Relaxed crystal structures

K2Au2SnS4 (C222), relaxed in r2SCAN:
{"group": "C222", "cell": {"a": 6.056, "b": 13.19, "c": 6.144}, "sites": [["Sn", "2a", 0, 0, 0], ["Au", "4f", 0.2583, 0, 0.5], ["K", "4k", 0.25, 0.25, 0.746], ["S", "8l", 0.2238, 0.1154, 0.2149]]}

K5Au4Se8Cl (P4/m), relaxed in r2SCAN:
{"group": "P4/m", "cell": {"a": 11.687, "c": 3.714}, "sites": [["Cl", "1a", 0, 0, 0], ["K", "1d", 0.5, 0.5, 0.5], ["K", "4k", 0.2236, 0.1129, 0.5], ["Au", "4k", 0.5549, 0.1778, 0.5], ["Se", "4j", 0.6757, 0.1042, 0], ["Se", "4j", 0.4351, 0.2543, 0]]}

K5Au4Se8Br (P4/m), relaxed in r2SCAN:
{"group": "P4/m", "cell": {"a": 11.779, "c": 3.725}, "sites": [["Br", "1a", 0, 0, 0], ["K", "1d", 0.5, 0.5, 0.5], ["K", "4k", 0.2327, 0.1131, 0.5], ["Au", "4k", 0.5588, 0.18, 0.5], ["Se", "4j", 0.6792, 0.1085, 0], ["Se", "4j", 0.4395, 0.2546, 0]]}

K5Au4O8F (P4/m), relaxed in r2SCAN:
{"group": "P4/m", "cell": {"a": 9.706, "c": 3.038}, "sites": [["F", "1a", 0, 0, 0], ["K", "1d", 0.5, 0.5, 0.5], ["K", "4k", 0.2187, 0.1094, 0.5], ["Au", "4k", 0.559, 0.1689, 0.5], ["O", "4j", 0.6773, 0.1003, 0], ["O", "4j", 0.4446, 0.2431, 0]]}

K5Au4O8F (Pmmm), relaxed in r2SCAN:
{"group": "Pmmm", "cell": {"a": 3.034, "b": 3.513, "c": 26.549}, "sites": [["F", "1a", 0, 0, 0], ["K", "2t", 0.5, 0.5, 0.0594], ["K", "2t", 0.5, 0.5, 0.2797], ["K", "1h", 0.5, 0.5, 0.5], ["Au", "2s", 0.5, 0, 0.1696], ["Au", "2s", 0.5, 0, 0.3899], ["O", "2q", 0, 0, 0.1196], ["O", "2q", 0, 0, 0.2196], ["O", "2q", 0, 0, 0.3398], ["O", "2q", 0, 0, 0.4399]]}

Rb5Au4O8F (Pmmm), relaxed in r2SCAN:
{"group": "Pmmm", "cell": {"a": 3.092, "b": 3.709, "c": 27.34}, "sites": [["F", "1a", 0, 0, 0], ["Rb", "2t", 0.5, 0.5, 0.0613], ["Rb", "2t", 0.5, 0.5, 0.2807], ["Rb", "1h", 0.5, 0.5, 0.5], ["Au", "2s", 0.5, 0, 0.1711], ["Au", "2s", 0.5, 0, 0.3904], ["O", "2q", 0, 0, 0.1234], ["O", "2q", 0, 0, 0.2188], ["O", "2q", 0, 0, 0.3427], ["O", "2q", 0, 0, 0.4381]]}

Na5Au4O8F (C2/m), relaxed in r2SCAN:
{"group": "C2/m", "cell": {"a": 6.451, "b": 3.023, "c": 25.044, "beta": 103.85}, "sites": [["F", "2a", 0, 0, 0], ["Na", "4i", 0.7083, 0, 0.0545], ["Na", "4i", 0.3541, 0, 0.2771], ["Na", "2c", 0, 0, 0.5], ["Au", "4i", 0.0308, 0, 0.1657], ["Au", "4i", 0.6771, 0, 0.3886], ["O", "4i", 0.4608, 0, 0.1111], ["O", "4i", 0.6011, 0, 0.2204], ["O", "4i", 0.1071, 0, 0.3339], ["O", "4i", 0.2471, 0, 0.4432]]}

Rb5Au4S8Cl (Pmmm), relaxed in r2SCAN:
{"group": "Pmmm", "cell": {"a": 3.577, "b": 4.512, "c": 31.206}, "sites": [["Cl", "1a", 0, 0, 0], ["Rb", "2t", 0.5, 0.5, 0.0621], ["Rb", "2t", 0.5, 0.5, 0.2808], ["Rb", "1h", 0.5, 0.5, 0.5], ["Au", "2s", 0.5, 0, 0.1712], ["Au", "2s", 0.5, 0, 0.3904], ["S", "2q", 0, 0, 0.1215], ["S", "2q", 0, 0, 0.2208], ["S", "2q", 0, 0, 0.3407], ["S", "2q", 0, 0, 0.44]]}

Li5Au4O8F (C2/m), relaxed in r2SCAN:
{"group": "C2/m", "cell": {"a": 5.948, "b": 2.965, "c": 23.372, "beta": 104.65}, "sites": [["F", "2a", 0, 0, 0], ["Li", "4i", 0.6479, 0, 0.0507], ["Li", "4i", 0.3297, 0, 0.2752], ["Li", "2c", 0, 0, 0.5], ["Au", "4i", -0.0056, 0, 0.1628], ["Au", "4i", 0.6649, 0, 0.3876], ["O", "4i", 0.4246, 0, 0.1024], ["O", "4i", 0.5638, 0, 0.2232], ["O", "4i", 0.0955, 0, 0.3271], ["O", "4i", 0.2342, 0, 0.448]]}
